Relaxed structures from a DFT study of a free-standing (111) film of 5 cation layers cut from polar orthorhombic (Pca21) HfO2; polar axis c, with 2 × (O replaced by NH) on each face per 45 Å² cell

They can include metastable forms, forms that only their symmetry keeps from distorting, and reference structures, such as a clean host or a free molecule. Many lattices were held, and may come from another functional. Learned potentials proposed many of the starting structures, and made any amorphous part.

A film (4 H, 20 Hf, 4 N and 36 O atoms), relaxed in r2SCAN+rVV10:
64
Lattice="7.1084 0 0 3.5377 6.319 0 0 0 30" pbc="T T F"
H 8.515 5.756 7.019
H 3.589 2.465 7.106
N 8.642 5.695 8.029
N 3.52 2.572 8.123
O 4.594 6.307 8.076
O 6.901 2.525 8.72
Hf 3.443 4.862 8.928
Hf 1.758 1.589 9.031
Hf 5.15 1.38 9.119
Hf 7.197 4.562 9.323
O 3.356 0.283 9.773
O 8.986 3.679 9.888
O 5.178 4.359 9.884
O 6.377 0.049 10.217
O 4.617 2.038 10.974
O 1.515 1.412 11.052
O 7.19 4.583 11.387
Hf 3.436 0.478 11.921
Hf 5.326 3.694 11.999
O 3.357 4.453 12.047
Hf 8.782 3.32 12.093
Hf 7.11 0.241 12.175
O 6.875 2.285 12.639
O 5.398 5.723 12.74
O 5.141 0.114 12.871
O 2.848 2.013 13.16
O 8.157 4.026 13.939
O 5.099 3.446 14.037
O 7.187 0.256 14.312
Hf 6.964 2.456 14.812
Hf 8.87 5.689 14.937
O 3.35 0.116 14.982
Hf 5.191 5.343 15.042
Hf 3.548 2.24 15.215
O 3.289 4.306 15.575
O 5.423 1.386 15.701
O 1.522 2.066 15.817
O 6.407 4.001 16.124
O 4.64 5.965 16.929
O 8.638 5.439 17.003
N 3.592 2.285 17.315
Hf 3.377 4.409 17.74
Hf 1.774 1.365 17.885
Hf 5.123 1.05 18.011
O 6.854 2.13 18.03
Hf 7.058 4.256 18.06
O 6.847 6.251 18.626
O 8.877 3.447 18.717
O 5.09 4.102 18.841
O 9.957 5.976 19.129
O 1.562 1.157 19.956
O 4.555 1.676 19.969
O 7.132 4.312 20.31
Hf 3.394 0.093 20.814
Hf 8.623 2.958 20.836
Hf 5.253 3.446 20.759
Hf 10.446 6.271 21.017
O 3.264 3.987 21.082
O 6.783 2.085 21.527
O 5.203 5.453 21.592
O 8.629 6.017 21.788
N 2.627 1.66 22.325
H 3.298 2.167 22.893
H 2.095 1.094 22.981

A film (4 H, 20 Hf, 4 N and 36 O atoms), relaxed in r2SCAN+rVV10:
64
Lattice="7.1084 0 0 3.5377 6.319 0 0 0 30.1" pbc="T T F"
H 0.777 0.184 7.023
H 3.612 2.465 7.224
N 4.585 6.278 7.982
N 3.52 2.576 8.239
O 8.625 5.683 8.28
O 6.86 2.545 8.82
Hf 3.438 4.813 9.022
Hf 1.756 1.593 9.138
Hf 5.166 1.301 9.21
Hf 7.176 4.577 9.396
O 3.337 0.295 9.858
O 8.957 3.662 9.961
O 5.139 4.457 10.022
O 6.463 0.077 10.315
O 4.647 2.038 11.039
O 1.54 1.427 11.165
O 7.187 4.582 11.459
Hf 3.439 0.491 12.018
Hf 5.324 3.696 12.091
O 3.354 4.455 12.147
Hf 8.778 3.332 12.188
Hf 7.128 0.248 12.273
O 6.88 2.29 12.737
O 5.411 5.726 12.842
O 5.149 0.117 12.956
O 2.867 2.026 13.253
O 8.158 4.034 14.033
O 5.105 3.455 14.132
O 7.193 0.263 14.413
Hf 6.969 2.463 14.909
Hf 8.876 5.697 15.031
O 3.357 0.125 15.075
Hf 5.198 5.35 15.138
Hf 3.554 2.25 15.311
O 3.294 4.314 15.671
O 5.427 1.394 15.796
O 1.528 2.074 15.911
O 6.413 4.009 16.22
O 4.648 5.972 17.027
O 8.644 5.448 17.098
N 3.598 2.293 17.411
Hf 3.383 4.418 17.836
Hf 1.78 1.373 17.981
Hf 5.129 1.058 18.107
O 6.861 2.138 18.124
Hf 7.064 4.265 18.156
O 6.854 6.259 18.724
O 8.883 3.456 18.813
O 5.097 4.108 18.937
O 9.964 5.984 19.225
O 1.569 1.167 20.053
O 4.562 1.683 20.066
O 7.137 4.319 20.406
Hf 3.4 0.101 20.911
Hf 8.629 2.967 20.933
Hf 5.259 3.454 20.855
Hf 10.452 6.28 21.113
O 3.27 3.995 21.178
O 6.789 2.093 21.625
O 5.208 5.461 21.686
O 8.635 6.024 21.884
N 2.633 1.669 22.422
H 3.304 2.174 22.991
H 2.101 1.101 23.077

A film (4 H, 20 Hf, 4 N and 36 O atoms), relaxed in r2SCAN+rVV10:
64
Lattice="7.1084 0 0 3.5377 6.319 0 0 0 30" pbc="T T F"
H 8.539 5.788 7.016
H 6.879 2.405 7.412
N 8.665 5.731 8.027
O 4.672 6.265 8.103
O 3.523 2.47 8.266
N 6.914 2.549 8.428
Hf 1.801 1.61 9.026
Hf 3.449 4.934 8.986
Hf 5.093 1.416 9.098
Hf 7.195 4.576 9.283
O 3.365 0.268 9.794
O 8.963 3.69 9.863
O 5.18 4.291 9.874
O 6.406 0.093 10.211
O 1.518 1.434 11.04
O 4.657 2.01 11.01
O 7.18 4.565 11.375
Hf 3.449 0.475 11.927
Hf 5.33 3.69 11.995
O 3.362 4.46 12.003
Hf 8.782 3.332 12.088
Hf 7.118 0.254 12.184
O 6.886 2.284 12.657
O 5.397 5.729 12.737
O 5.152 0.089 12.87
O 2.855 2.021 13.155
O 8.168 4.025 13.942
O 5.1 3.452 14.038
O 7.19 0.255 14.318
Hf 6.97 2.46 14.817
Hf 8.874 5.688 14.942
O 3.354 0.118 14.974
Hf 5.195 5.345 15.043
Hf 3.551 2.244 15.212
O 3.293 4.308 15.58
O 5.425 1.389 15.699
O 1.528 2.064 15.818
O 6.416 4.006 16.126
O 4.647 5.965 16.932
O 8.642 5.443 17.007
N 3.596 2.287 17.316
Hf 3.382 4.411 17.742
Hf 1.779 1.367 17.887
Hf 5.127 1.053 18.013
O 6.859 2.133 18.028
Hf 7.063 4.259 18.063
O 6.851 6.254 18.629
O 8.882 3.45 18.719
O 5.095 4.102 18.844
O 9.963 5.979 19.132
O 1.566 1.16 19.959
O 4.56 1.678 19.972
O 7.136 4.314 20.313
Hf 3.398 0.096 20.816
Hf 8.628 2.961 20.839
Hf 5.257 3.449 20.762
Hf 10.45 6.274 21.02
O 3.268 3.989 21.085
O 6.787 2.088 21.53
O 5.207 5.455 21.595
O 8.633 6.02 21.79
N 2.631 1.663 22.327
H 3.303 2.17 22.895
H 2.1 1.096 22.984
